Relaxed surfaces of Co21Sn2B6 (Fm-3m)

Miller indices refer to the conventional cell with roughly a = 10.6 Å. A slab's termination, or an adsorbate's site, needn't be the most stable one. Unless it was free, the lattice is the bulk crystal's, which may come from another functional.

A (100) slab with Sn2 beyond the crystal's formula (12 B, 42 Co and 6 Sn atoms, net moment 57.4 μB), relaxed in r2SCAN:
60
Lattice="7.4342 0 0 0 7.4342 0 0 0 25.2926" pbc="T T F"
Sn 3.717 0 7.389
Sn 0 3.717 7.389
B 0 0 7.767
Co 1.337 1.337 8.229
Co 6.097 1.337 8.229
Co 1.337 6.097 8.229
Co 6.097 6.097 8.229
Co 3.717 2.093 8.833
Co 2.093 3.717 8.833
Co 5.341 3.717 8.833
Co 3.717 5.341 8.833
Co 0 0 9.896
Co 2.529 0 10.008
Co 4.905 0 10.008
B 1.999 1.999 10.046
B 5.435 1.999 10.046
Co 0 2.529 10.008
Co 0 4.905 10.008
B 1.999 5.435 10.046
B 5.435 5.435 10.046
Co 3.717 2.009 11.201
Co 2.009 3.717 11.201
Co 5.425 3.717 11.201
Co 3.717 5.425 11.201
Co 1.251 1.251 11.818
Co 6.183 1.251 11.818
Co 1.251 6.183 11.818
Co 6.183 6.183 11.818
B 3.717 3.717 12.351
Sn 3.717 0 12.646
Sn 0 3.717 12.646
B 0 0 12.941
Co 2.466 2.466 13.474
Co 4.969 2.466 13.474
Co 2.466 4.969 13.474
Co 4.969 4.969 13.474
Co 1.708 0 14.092
Co 5.726 0 14.092
Co 0 1.708 14.092
Co 0 5.726 14.092
B 1.718 1.718 15.246
B 5.717 1.718 15.246
B 1.718 5.717 15.246
B 5.717 5.717 15.246
Co 3.717 1.188 15.285
Co 1.188 3.717 15.285
Co 6.246 3.717 15.285
Co 3.717 6.246 15.285
Co 3.717 3.717 15.396
Co 1.624 0 16.459
Co 5.81 0 16.459
Co 0 1.624 16.459
Co 0 5.81 16.459
Co 2.38 2.38 17.064
Co 5.054 2.38 17.064
Co 2.38 5.054 17.064
Co 5.054 5.054 17.064
B 3.717 3.717 17.526
Sn 3.717 0 17.904
Sn 0 3.717 17.904

A (100) slab with B2Sn4 beyond the crystal's formula (26 B, 84 Co and 12 Sn atoms, net moment 110.6 μB), relaxed in r2SCAN:
122
Lattice="7.4342 0 0 0 14.8684 0 0 0 25.2926" pbc="T T F"
Sn 0 3.715 7.327
Sn 0 11.155 7.341
Sn 3.717 0.079 7.405
Sn 3.717 7.353 7.401
B 0 0.025 7.785
B 0 7.41 7.776
B 3.717 11.152 8.031
Co 1.353 1.358 8.227
Co 6.081 1.358 8.227
Co 1.351 6.076 8.221
Co 6.083 6.076 8.221
Co 1.337 8.756 8.208
Co 6.097 8.756 8.208
Co 1.338 13.549 8.214
Co 6.096 13.549 8.214
Co 3.717 2.196 8.848
Co 3.717 5.232 8.839
Co 3.717 9.41 8.814
Co 1.988 11.153 8.835
Co 5.446 11.153 8.835
Co 3.717 12.892 8.821
Co 2.003 3.715 8.855
Co 5.431 3.715 8.855
Co 0 0.006 9.896
Co 0 7.43 9.884
Co 2.532 0.015 10.019
Co 4.902 0.015 10.019
Co 0 2.53 10.015
Co 0 4.904 10.01
Co 2.532 7.418 10.011
Co 4.902 7.418 10.011
B 2.025 9.442 10.007
B 5.41 9.442 10.007
Co 0 9.965 10.009
Co 0 12.339 10.015
B 2.022 12.863 10.013
B 5.413 12.863 10.013
B 1.996 2.002 10.062
B 5.438 2.002 10.062
B 1.997 5.429 10.054
B 5.437 5.429 10.054
Co 3.717 2.005 11.215
Co 2.014 3.716 11.216
Co 5.42 3.716 11.216
Co 3.717 5.425 11.209
Co 3.717 9.449 11.204
Co 2.015 11.152 11.21
Co 5.42 11.152 11.21
Co 3.717 12.857 11.208
Co 1.257 1.253 11.829
Co 6.177 1.253 11.829
Co 1.254 6.184 11.816
Co 6.18 6.184 11.816
Co 1.256 8.691 11.797
Co 6.179 8.691 11.797
Co 1.258 13.608 11.81
Co 6.176 13.608 11.81
B 3.717 3.711 12.369
B 3.717 11.158 12.367
Sn 0 3.714 12.648
Sn 3.717 7.437 12.644
Sn 0 11.156 12.64
Sn 3.717 14.864 12.653
B 0 7.44 12.924
B 0 14.862 12.925
Co 2.462 2.46 13.495
Co 4.973 2.46 13.495
Co 2.463 4.967 13.476
Co 4.972 4.967 13.476
Co 2.46 9.898 13.464
Co 4.974 9.898 13.464
Co 2.459 12.411 13.483
Co 4.975 12.411 13.483
Co 1.702 -0.001 14.082
Co 5.732 -0.001 14.082
Co 0 1.703 14.089
Co 0 5.726 14.084
Co 1.703 7.435 14.076
Co 5.731 7.435 14.076
Co 0 9.146 14.077
Co 0 13.163 14.085
B 1.72 5.722 15.238
B 5.714 5.722 15.238
B 1.721 9.149 15.231
B 5.713 9.149 15.231
Co 3.717 1.187 15.284
B 1.692 1.71 15.286
B 5.742 1.71 15.286
Co 1.185 3.733 15.282
Co 6.249 3.733 15.282
Co 3.717 6.248 15.283
Co 3.717 8.621 15.278
Co 1.185 11.136 15.274
Co 6.249 11.136 15.274
B 1.696 13.156 15.28
B 5.739 13.156 15.28
Co 3.717 13.681 15.278
Co 3.717 3.721 15.409
Co 3.717 11.145 15.397
Co 1.714 7.436 16.437
Co 5.72 7.436 16.437
Co 0 8.955 16.444
Co 0 1.741 16.478
Co 0 5.919 16.454
Co 0 13.128 16.472
Co 1.729 14.866 16.458
Co 5.705 14.866 16.458
Co 2.38 2.395 17.084
Co 5.054 2.395 17.084
Co 2.366 5.075 17.071
Co 5.068 5.075 17.071
Co 2.364 9.793 17.065
Co 5.07 9.793 17.065
Co 2.379 12.471 17.079
Co 5.055 12.471 17.079
B 0 0 17.262
B 3.717 3.742 17.517
B 3.717 11.126 17.507
Sn 0 3.799 17.892
Sn 0 11.072 17.888
Sn 3.717 7.436 17.966
Sn 3.717 14.865 17.951

A (100) slab with Sn4 beyond the crystal's formula (24 B, 84 Co and 12 Sn atoms, net moment 112 μB), relaxed in r2SCAN:
120
Lattice="7.4342 0 0 0 14.8684 0 0 0 25.2926" pbc="T T F"
Sn 0 3.619 7.311
Sn 3.717 7.508 7.316
Sn 0 11.289 7.307
Sn 3.717 14.805 7.408
B 0 14.84 7.786
B 3.717 3.759 8.019
Co 1.342 1.307 8.214
Co 6.092 1.307 8.214
Co 1.363 13.519 8.218
Co 6.071 13.519 8.218
Co 1.268 6.173 8.288
Co 6.166 6.173 8.288
Co 1.288 8.744 8.288
Co 6.146 8.744 8.288
Co 3.717 2.009 8.813
Co 1.98 3.729 8.81
Co 5.454 3.729 8.81
Co 3.717 5.499 8.801
Co 3.717 9.58 8.82
Co 2.008 11.115 8.832
Co 5.426 11.115 8.832
Co 3.717 12.664 8.827
Co 0 7.447 9.92
Co 0 14.85 9.895
B 2.028 2.028 9.995
B 5.406 2.028 9.995
Co 0 2.536 9.999
Co 0 4.942 9.971
B 2.097 5.36 10.035
B 5.337 5.36 10.035
Co 2.499 7.448 9.993
Co 4.935 7.448 9.993
Co 0 9.927 10.003
Co 0 12.326 10.01
B 2.005 12.846 10.038
B 5.429 12.846 10.038
Co 2.527 14.857 10.003
Co 4.907 14.857 10.003
B 2.06 9.496 10.098
B 5.374 9.496 10.098
Co 3.717 2.012 11.204
Co 2.01 3.709 11.216
Co 5.424 3.709 11.216
Co 3.717 5.437 11.232
Co 3.717 9.442 11.232
Co 2.003 11.161 11.228
Co 5.432 11.161 11.228
Co 3.717 12.847 11.199
Co 1.259 1.254 11.788
Co 6.176 1.254 11.788
Co 1.251 6.177 11.792
Co 6.183 6.177 11.792
Co 1.246 8.685 11.822
Co 6.188 8.685 11.822
Co 1.253 13.615 11.809
Co 6.182 13.615 11.809
B 3.717 3.736 12.344
B 3.717 11.143 12.373
Sn 0 3.711 12.632
Sn 3.717 14.86 12.625
Sn 3.717 7.44 12.66
Sn 0 11.16 12.667
B 0 0.008 12.919
B 0 7.415 12.949
Co 2.471 2.466 13.47
Co 4.963 2.466 13.47
Co 2.466 4.974 13.501
Co 4.968 4.974 13.501
Co 2.458 9.897 13.504
Co 4.976 9.897 13.504
Co 2.465 12.405 13.484
Co 4.97 12.405 13.484
Co 0 1.709 14.061
Co 0 5.714 14.061
Co 1.707 7.442 14.077
Co 5.728 7.442 14.077
Co 0 9.139 14.088
Co 0 13.173 14.093
Co 1.714 14.859 14.065
Co 5.72 14.859 14.065
B 1.657 1.655 15.195
B 5.778 1.655 15.195
Co 3.717 1.224 15.29
Co 1.218 3.703 15.299
Co 6.216 3.703 15.299
B 1.62 5.791 15.257
B 5.814 5.791 15.257
Co 3.717 6.209 15.322
Co 3.717 8.615 15.293
B 1.689 9.123 15.297
B 5.745 9.123 15.297
Co 1.19 11.163 15.29
Co 6.244 11.163 15.29
B 1.712 13.174 15.254
B 5.722 13.174 15.254
Co 3.717 13.694 15.283
Co 3.717 3.705 15.372
Co 3.717 11.17 15.397
Co 1.709 0.036 16.461
Co 5.725 0.036 16.461
Co 0 1.572 16.473
Co 0 5.652 16.492
Co 1.737 7.422 16.482
Co 5.697 7.422 16.482
Co 0 9.142 16.479
Co 0 13.356 16.465
Co 2.429 2.407 17.004
Co 5.005 2.407 17.004
Co 2.449 4.978 17.005
Co 4.986 4.978 17.005
Co 2.375 9.845 17.078
Co 5.06 9.845 17.078
Co 2.354 12.501 17.074
Co 5.08 12.501 17.074
B 0 7.393 17.274
B 3.717 11.18 17.507
Sn 0 11.215 17.885
Sn 0 3.643 17.977
Sn 3.717 7.532 17.982
Sn 3.717 14.73 17.986

A (100) slab with B2Sn2 beyond the crystal's formula (14 B, 42 Co and 6 Sn atoms, net moment 53.2 μB), relaxed in r2SCAN:
62
Lattice="7.4342 0 0 0 7.4342 0 0 0 25.2926" pbc="T T F"
Sn 3.717 0 7.345
Sn 0 3.717 7.345
B 0 0 7.784
B 3.717 3.717 8.036
Co 1.342 1.342 8.207
Co 6.092 1.342 8.207
Co 1.342 6.092 8.207
Co 6.092 6.092 8.207
Co 3.717 1.988 8.842
Co 1.988 3.717 8.842
Co 5.446 3.717 8.842
Co 3.717 5.446 8.842
Co 0 0 9.883
Co 2.532 0 10.022
Co 4.902 0 10.022
B 2.015 2.015 10.021
B 5.42 2.015 10.021
Co 0 2.532 10.022
Co 0 4.902 10.022
B 2.015 5.42 10.021
B 5.42 5.42 10.021
Co 3.717 2.016 11.221
Co 2.016 3.717 11.221
Co 5.418 3.717 11.221
Co 3.717 5.418 11.221
Co 1.26 1.26 11.808
Co 6.174 1.26 11.808
Co 1.26 6.174 11.808
Co 6.174 6.174 11.808
B 3.717 3.717 12.387
Sn 3.717 0 12.646
Sn 0 3.717 12.646
B 0 0 12.906
Co 2.457 2.457 13.484
Co 4.977 2.457 13.484
Co 2.457 4.977 13.484
Co 4.977 4.977 13.484
Co 1.701 0 14.071
Co 5.733 0 14.071
Co 0 1.701 14.071
Co 0 5.733 14.071
Co 3.717 1.185 15.271
B 1.703 1.703 15.272
B 5.732 1.703 15.272
Co 1.185 3.717 15.271
Co 6.25 3.717 15.271
B 1.703 5.732 15.272
B 5.732 5.732 15.272
Co 3.717 6.25 15.271
Co 3.717 3.717 15.409
Co 1.729 0 16.451
Co 5.705 0 16.451
Co 0 1.729 16.451
Co 0 5.705 16.451
Co 2.375 2.375 17.085
Co 5.059 2.375 17.085
Co 2.375 5.059 17.085
Co 5.059 5.059 17.085
B 0 0 17.257
B 3.717 3.717 17.509
Sn 3.717 0 17.948
Sn 0 3.717 17.948

A (100) slab with B4Co21Sn6 beyond the crystal's formula (22 B, 84 Co and 12 Sn atoms, net moment 115.7 μB), relaxed in r2SCAN:
118
Lattice="7.4342 0 0 0 14.8684 0 0 0 25.2926" pbc="T T F"
Sn 3.717 7.433 7.336
Sn 3.717 -0.001 7.408
Sn 0 3.616 7.351
Sn 0 11.253 7.354
B 0 14.867 7.769
Co 1.348 1.323 8.23
Co 6.087 1.323 8.23
Co 1.348 13.544 8.23
Co 6.086 13.544 8.23
Co 1.297 6.133 8.288
Co 6.137 6.133 8.288
Co 1.298 8.736 8.286
Co 6.136 8.736 8.286
Co 3.717 2.134 8.823
Co 2.063 3.737 8.818
Co 5.371 3.737 8.818
Co 3.717 5.349 8.803
Co 3.717 9.52 8.801
Co 2.061 11.131 8.822
Co 5.373 11.131 8.822
Co 3.717 12.733 8.82
Co 0 7.432 9.909
Co 0 14.867 9.901
B 2.009 2.012 10.036
B 5.425 2.012 10.036
Co 0 2.535 10.002
Co 0 4.939 9.981
Co 2.496 7.435 9.99
Co 4.938 7.435 9.99
Co 0 9.925 9.985
Co 0 12.332 10.01
B 2.008 12.854 10.037
B 5.426 12.854 10.037
Co 2.528 14.867 10.004
Co 4.906 14.867 10.004
B 2.064 5.377 10.077
B 5.37 5.377 10.077
B 2.063 9.491 10.078
B 5.371 9.491 10.078
Co 3.717 2.006 11.203
Co 2.007 3.706 11.208
Co 5.427 3.706 11.208
Co 3.717 5.434 11.22
Co 3.717 9.445 11.216
Co 1.999 11.16 11.216
Co 5.435 11.16 11.216
Co 3.717 12.848 11.197
Co 1.255 1.25 11.809
Co 6.179 1.25 11.809
Co 1.246 6.188 11.802
Co 6.188 6.188 11.802
Co 1.242 8.684 11.807
Co 6.192 8.684 11.807
Co 1.252 13.616 11.812
Co 6.182 13.616 11.812
B 3.717 3.724 12.333
B 3.717 11.145 12.356
Sn 0 3.709 12.642
Sn 3.717 14.858 12.631
Sn 3.717 7.442 12.651
Sn 0 11.161 12.662
B 0 0.006 12.937
B 0 7.428 12.96
Co 2.475 2.467 13.486
Co 4.959 2.467 13.486
Co 2.471 4.964 13.49
Co 4.963 4.964 13.49
Co 2.462 9.901 13.484
Co 4.973 9.901 13.484
Co 2.465 12.403 13.481
Co 4.969 12.403 13.481
Co 0 1.706 14.077
Co 0 5.717 14.073
Co 1.71 7.446 14.084
Co 5.724 7.446 14.084
Co 0 9.145 14.09
Co 0 13.172 14.096
Co 1.718 14.859 14.077
Co 5.717 14.859 14.077
B 1.654 1.66 15.214
B 5.781 1.66 15.214
B 1.653 5.774 15.216
B 5.781 5.774 15.216
Co 3.717 1.226 15.307
Co 1.221 3.716 15.303
Co 6.214 3.716 15.303
Co 3.717 6.212 15.311
Co 3.717 8.616 15.29
B 1.708 9.14 15.256
B 5.726 9.14 15.256
Co 1.189 11.153 15.289
Co 6.245 11.153 15.289
B 1.709 13.165 15.255
B 5.725 13.165 15.255
Co 3.717 13.688 15.283
Co 3.717 3.719 15.384
Co 3.717 11.153 15.392
Co 1.656 0.021 16.47
Co 5.778 0.021 16.47
Co 0 1.631 16.492
Co 0 5.802 16.49
Co 1.654 7.415 16.475
Co 5.78 7.415 16.475
Co 0 9.018 16.47
Co 0 13.287 16.472
Co 2.419 2.415 17.006
Co 5.016 2.415 17.006
Co 2.42 5.018 17.005
Co 5.015 5.018 17.005
Co 2.37 9.829 17.062
Co 5.065 9.829 17.062
Co 2.369 12.476 17.063
Co 5.065 12.476 17.063
B 3.717 11.153 17.524
Sn 3.717 7.535 17.941
Sn 0 11.152 17.884
Sn 3.717 14.767 17.939
Sn 0 3.718 17.957

A (100) slab with B2Sn4 beyond the crystal's formula (26 B, 84 Co and 12 Sn atoms, net moment 108.4 μB), relaxed in r2SCAN:
122
Lattice="7.4342 0 0 0 14.8684 0 0 0 25.2926" pbc="T T F"
Sn 0 3.618 7.311
Sn 3.717 7.431 7.261
Sn 0 11.251 7.32
Sn 3.717 0.004 7.367
B 0 14.867 7.793
B 3.717 3.768 8.021
B 3.717 11.099 8.02
Co 1.351 1.331 8.205
Co 6.084 1.331 8.205
Co 1.351 13.533 8.202
Co 6.083 13.533 8.202
Co 1.268 6.161 8.282
Co 6.167 6.161 8.282
Co 1.267 8.71 8.281
Co 6.167 8.71 8.281
Co 3.717 2.027 8.838
Co 1.98 3.73 8.819
Co 5.454 3.73 8.819
Co 3.717 5.49 8.828
Co 3.717 9.376 8.824
Co 1.984 11.139 8.826
Co 5.451 11.139 8.826
Co 3.717 12.844 8.83
Co 0 7.436 9.923
Co 0 14.863 9.891
B 2.015 2.027 10.006
B 5.419 2.027 10.006
Co 0 2.542 10.008
Co 0 4.936 9.985
B 2.089 5.355 10.046
B 5.345 5.355 10.046
Co 2.502 7.437 9.997
Co 4.932 7.437 9.997
B 2.089 9.514 10.047
B 5.345 9.514 10.047
Co 0 9.93 9.994
Co 0 12.322 10.019
B 2.012 12.84 10.009
B 5.422 12.84 10.009
Co 2.53 14.866 10.006
Co 4.904 14.866 10.006
Co 3.717 2.008 11.217
Co 2.016 3.708 11.224
Co 5.418 3.708 11.224
Co 3.717 9.448 11.243
Co 2.002 11.158 11.237
Co 5.432 11.158 11.237
Co 3.717 12.834 11.203
Co 3.717 5.44 11.251
Co 1.265 1.253 11.796
Co 6.169 1.253 11.796
Co 1.251 6.179 11.796
Co 6.183 6.179 11.796
Co 1.246 8.696 11.803
Co 6.188 8.696 11.803
Co 1.258 13.609 11.802
Co 6.176 13.609 11.802
B 3.717 3.727 12.359
B 3.717 11.142 12.387
Sn 0 3.704 12.63
Sn 3.717 14.851 12.623
Sn 3.717 7.448 12.662
Sn 0 11.169 12.669
B 0 0.01 12.905
B 0 7.424 12.934
Co 2.471 2.455 13.49
Co 4.963 2.455 13.49
Co 2.466 4.973 13.497
Co 4.968 4.973 13.497
Co 2.452 9.898 13.497
Co 4.982 9.898 13.497
Co 2.459 12.411 13.491
Co 4.975 12.411 13.491
Co 0 1.703 14.049
Co 0 5.711 14.042
Co 1.701 7.443 14.069
Co 5.733 7.443 14.069
Co 0 9.144 14.075
Co 0 13.186 14.089
Co 1.715 14.861 14.056
Co 5.719 14.861 14.056
B 1.628 1.637 15.245
B 5.806 1.637 15.245
B 1.628 5.796 15.247
B 5.806 5.796 15.247
Co 3.717 1.221 15.298
Co 1.215 3.714 15.295
Co 6.219 3.714 15.295
Co 3.717 6.216 15.308
Co 3.717 8.61 15.285
B 1.702 9.124 15.286
B 5.732 9.124 15.286
Co 1.187 11.154 15.287
Co 6.247 11.154 15.287
B 1.705 13.18 15.284
B 5.729 13.18 15.284
Co 3.717 13.698 15.273
Co 3.717 3.716 15.37
Co 3.717 11.157 15.401
Co 1.734 0.013 16.466
Co 5.701 0.013 16.466
Co 0 1.775 16.469
Co 0 5.661 16.464
Co 1.737 7.421 16.474
Co 5.697 7.421 16.474
Co 0 9.124 16.454
Co 0 13.175 16.463
Co 2.45 2.442 17.012
Co 4.984 2.442 17.012
Co 2.45 4.99 17.01
Co 4.985 4.99 17.01
Co 2.367 9.82 17.088
Co 5.068 9.82 17.088
Co 2.366 12.487 17.091
Co 5.068 12.487 17.091
B 0 0.052 17.273
B 0 7.383 17.271
B 3.717 11.153 17.499
Sn 0 11.147 17.926
Sn 0 3.72 18.032
Sn 3.717 7.534 17.981
Sn 3.717 14.769 17.973

A (100) slab with B4Co21Sn6 beyond the crystal's formula (22 B, 84 Co and 12 Sn atoms, net moment 114.1 μB), relaxed in r2SCAN:
118
Lattice="7.4342 0 0 0 14.8684 0 0 0 24.7935" pbc="T T F"
Sn 3.717 7.435 7.022
Sn 3.717 0.005 7.073
Sn 0 3.668 7.065
Sn 0 11.204 7.061
B 0 7.437 7.755
Co 2.422 2.405 8.03
Co 5.012 2.405 8.03
Co 2.446 4.975 8.042
Co 4.988 4.975 8.042
Co 2.447 9.898 8.044
Co 4.987 9.898 8.044
Co 2.422 12.465 8.031
Co 5.012 12.465 8.031
Co 0 5.688 8.542
Co 1.742 7.438 8.548
Co 5.692 7.438 8.548
Co 0 9.186 8.542
Co 0 1.612 8.556
Co 0 13.255 8.56
Co 1.644 14.866 8.565
Co 5.79 14.866 8.565
Co 3.717 1.211 9.74
Co 1.211 3.717 9.73
Co 3.717 3.694 9.668
Co 6.223 3.717 9.73
Co 3.717 6.221 9.72
Co 3.717 8.653 9.723
Co 1.214 11.151 9.735
Co 3.717 11.177 9.668
Co 6.22 11.151 9.735
Co 3.717 13.655 9.742
B 1.656 1.655 9.823
B 5.778 1.655 9.823
B 1.622 5.805 9.778
B 5.812 5.805 9.778
B 1.621 9.066 9.782
B 5.814 9.066 9.782
B 1.655 13.212 9.828
B 5.78 13.212 9.828
Co 1.71 -0.001 10.975
Co 5.724 -0.001 10.975
Co 0 1.711 10.971
Co 0 5.725 10.975
Co 1.717 7.435 10.977
Co 5.718 7.435 10.977
Co 0 9.144 10.978
Co 0 13.155 10.977
Co 2.47 2.473 11.55
Co 4.964 2.473 11.55
Co 2.472 4.969 11.532
Co 4.962 4.969 11.532
Co 2.468 9.9 11.541
Co 4.967 9.9 11.541
Co 2.467 12.396 11.559
Co 4.967 12.396 11.559
B 0 7.437 12.089
B 0 14.866 12.097
Sn 3.717 -0.001 12.4
Sn 0 3.718 12.393
Sn 3.717 7.437 12.396
Sn 0 11.149 12.398
B 3.717 3.719 12.697
B 3.717 11.149 12.704
Co 1.247 1.244 13.244
Co 6.187 1.244 13.244
Co 1.25 6.189 13.235
Co 6.184 6.189 13.235
Co 1.25 8.686 13.253
Co 6.185 8.686 13.253
Co 1.245 13.616 13.261
Co 6.189 13.616 13.261
Co 3.717 2.006 13.822
Co 2.007 3.718 13.819
Co 5.427 3.718 13.819
Co 3.717 5.431 13.817
Co 3.717 9.441 13.815
Co 2.001 11.15 13.817
Co 5.434 11.15 13.817
Co 3.717 12.86 13.818
B 2.061 2.062 14.971
B 5.373 2.062 14.971
B 2.062 5.374 14.965
B 5.372 5.374 14.965
B 2.097 9.519 15.012
B 5.338 9.519 15.012
B 2.095 12.78 15.016
B 5.339 12.78 15.016
Co 0 0.023 15.126
Co 2.506 0 15.063
Co 4.928 0 15.063
Co 0 2.506 15.053
Co 0 4.931 15.051
Co 0 7.408 15.126
Co 2.503 7.434 15.059
Co 4.931 7.434 15.059
Co 0 9.932 15.071
Co 0 12.365 15.073
Co 3.717 2.105 16.238
Co 2.073 3.719 16.229
Co 5.361 3.719 16.229
Co 3.717 5.33 16.233
Co 1.975 11.148 16.246
Co 5.459 11.148 16.246
Co 3.717 9.4 16.251
Co 3.717 12.897 16.252
Co 1.295 1.312 16.764
Co 6.139 1.312 16.764
Co 1.295 6.121 16.763
Co 6.139 6.121 16.763
Co 1.27 8.687 16.75
Co 6.164 8.687 16.75
Co 1.271 13.611 16.752
Co 6.163 13.611 16.752
B 3.717 11.149 17.039
Sn 3.717 0.049 17.728
Sn 0 3.712 17.72
Sn 3.717 7.382 17.732
Sn 0 11.15 17.771

A (100) slab with B4Co21Sn4 beyond the crystal's formula (10 B, 42 Co and 6 Sn atoms, net moment 58.8 μB), relaxed in r2SCAN:
58
Lattice="7.4342 0 0 0 7.4342 0 0 0 24.7935" pbc="T T F"
Sn 3.717 0 7.091
Sn 0 3.717 7.091
Co 2.414 2.414 8.037
Co 5.021 2.414 8.037
Co 2.414 5.021 8.037
Co 5.021 5.021 8.037
Co 1.631 0 8.555
Co 5.803 0 8.555
Co 0 1.631 8.555
Co 0 5.803 8.555
Co 3.717 1.218 9.732
Co 1.218 3.717 9.732
Co 3.717 3.717 9.657
Co 6.216 3.717 9.732
Co 3.717 6.216 9.732
B 1.658 1.658 9.822
B 5.776 1.658 9.822
B 1.658 5.776 9.822
B 5.776 5.776 9.822
Co 1.712 0 10.966
Co 5.722 0 10.966
Co 0 1.712 10.966
Co 0 5.722 10.966
Co 2.473 2.473 11.55
Co 4.961 2.473 11.55
Co 2.473 4.961 11.55
Co 4.961 4.961 11.55
B 0 0 12.083
Sn 3.717 0 12.397
Sn 0 3.717 12.397
B 3.717 3.717 12.71
Co 1.244 1.244 13.244
Co 6.191 1.244 13.244
Co 1.244 6.191 13.244
Co 6.191 6.191 13.244
Co 3.717 2.005 13.827
Co 2.005 3.717 13.827
Co 5.429 3.717 13.827
Co 3.717 5.429 13.827
B 2.059 2.059 14.972
B 5.375 2.059 14.972
B 2.059 5.375 14.972
B 5.375 5.375 14.972
Co 0 0 15.137
Co 2.499 0 15.062
Co 4.935 0 15.062
Co 0 2.499 15.062
Co 0 4.935 15.062
Co 3.717 2.086 16.239
Co 2.086 3.717 16.239
Co 5.348 3.717 16.239
Co 3.717 5.348 16.239
Co 1.303 1.303 16.756
Co 6.131 1.303 16.756
Co 1.303 6.131 16.756
Co 6.131 6.131 16.756
Sn 3.717 0 17.703
Sn 0 3.717 17.703

A (100) slab with B4Co2Sn4 beyond the crystal's formula (28 B, 86 Co and 12 Sn atoms, net moment 109.2 μB), relaxed in r2SCAN:
126
Lattice="7.4342 0 0 0 14.8684 0 0 0 26.4667" pbc="T T F"
Co 1.125 13.737 7.375
Sn 7.428 3.712 7.947
Sn 3.722 7.429 7.942
Sn 0.061 11.181 7.872
Sn 3.686 14.813 7.875
B 3.708 3.728 8.366
B 3.744 11.125 8.371
B 7.387 0.023 8.543
B 0.002 7.451 8.626
Co 2.369 2.388 8.794
Co 5.041 2.38 8.789
Co 2.371 5.07 8.794
Co 5.058 5.062 8.794
Co 2.399 9.792 8.811
Co 5.088 9.797 8.784
Co 2.422 12.441 8.827
Co 5.065 12.477 8.815
Co 1.713 0.019 9.433
Co 5.661 0.008 9.403
Co 7.412 1.721 9.446
Co 0.001 5.714 9.429
Co 1.727 7.437 9.439
Co 5.715 7.438 9.438
Co 0.014 9.199 9.395
Co 7.413 13.149 9.443
Co 3.711 3.719 10.47
Co 3.752 11.118 10.492
Co 3.702 1.18 10.596
B 1.688 1.713 10.607
B 5.715 1.698 10.602
Co 1.181 3.722 10.611
Co 6.244 3.716 10.608
B 1.703 5.731 10.61
B 5.732 5.731 10.608
Co 3.718 6.244 10.613
Co 3.722 8.613 10.614
B 1.696 9.138 10.614
B 5.746 9.142 10.606
Co 1.201 11.154 10.609
Co 6.264 11.163 10.602
B 1.696 13.17 10.612
B 5.725 13.194 10.613
Co 3.708 13.673 10.606
Co 1.69 0.005 11.804
Co 5.735 0.009 11.803
Co 7.426 1.711 11.817
Co 7.433 5.735 11.81
Co 1.708 7.431 11.814
Co 5.729 7.433 11.812
Co 0.001 9.126 11.797
Co 7.433 13.169 11.811
Co 2.455 2.454 12.394
Co 4.974 2.455 12.391
Co 2.456 4.976 12.398
Co 4.978 4.974 12.396
Co 2.464 9.887 12.398
Co 4.983 9.891 12.395
Co 2.46 12.411 12.398
Co 4.984 12.411 12.395
B 7.432 0.001 12.978
B 7.431 7.438 12.975
Sn 0.001 3.724 13.244
Sn 3.718 7.441 13.245
Sn 7.433 11.144 13.222
Sn 3.716 14.862 13.222
B 3.72 3.716 13.489
B 3.72 11.148 13.492
Co 1.262 1.263 14.073
Co 6.177 1.262 14.075
Co 1.258 6.174 14.069
Co 6.168 6.174 14.072
Co 1.254 8.699 14.069
Co 6.169 8.694 14.072
Co 1.261 13.61 14.069
Co 6.173 13.612 14.071
Co 3.725 2.006 14.65
Co 2.027 3.712 14.663
Co 5.416 3.708 14.663
Co 3.718 5.416 14.656
Co 3.716 9.459 14.67
Co 2.009 11.154 14.653
Co 5.422 11.152 14.655
Co 3.718 12.85 14.657
Co 4.908 0.001 15.859
B 2.029 2.004 15.859
B 5.436 2.019 15.864
Co 0.016 2.537 15.87
Co 0.009 4.912 15.86
B 2.022 5.415 15.855
B 5.426 5.391 15.854
Co 2.516 7.432 15.857
Co 4.887 7.423 15.865
B 2.021 9.448 15.853
B 5.405 9.443 15.86
Co 7.429 9.973 15.853
Co 7.433 12.341 15.853
B 2.014 12.855 15.856
B 5.419 12.855 15.859
Co 2.536 14.864 15.856
Co 7.399 7.467 15.975
Co 0.006 14.866 15.996
Co 3.739 1.997 17.02
Co 2.004 3.699 17.034
Co 3.738 5.436 17.024
Co 1.99 11.149 17.027
Co 5.436 11.148 17.029
Co 3.716 12.872 17.038
Co 5.49 3.709 17.064
Co 3.703 9.387 17.072
Co 1.295 6.144 17.64
Co 1.348 1.329 17.672
Co 6.11 1.338 17.678
Co 6.087 6.109 17.652
Co 1.318 8.793 17.656
Co 6.063 8.789 17.682
Co 1.346 13.516 17.673
Co 6.093 13.524 17.673
B 3.716 11.135 17.841
B 3.765 3.694 17.924
B 7.407 7.461 18.095
B 0.009 14.857 18.101
Sn 3.723 0.006 18.52
Sn 7.429 11.157 18.525
Sn 0.031 3.773 18.592
Sn 3.656 7.404 18.594
Co 2.592 4.849 19.092
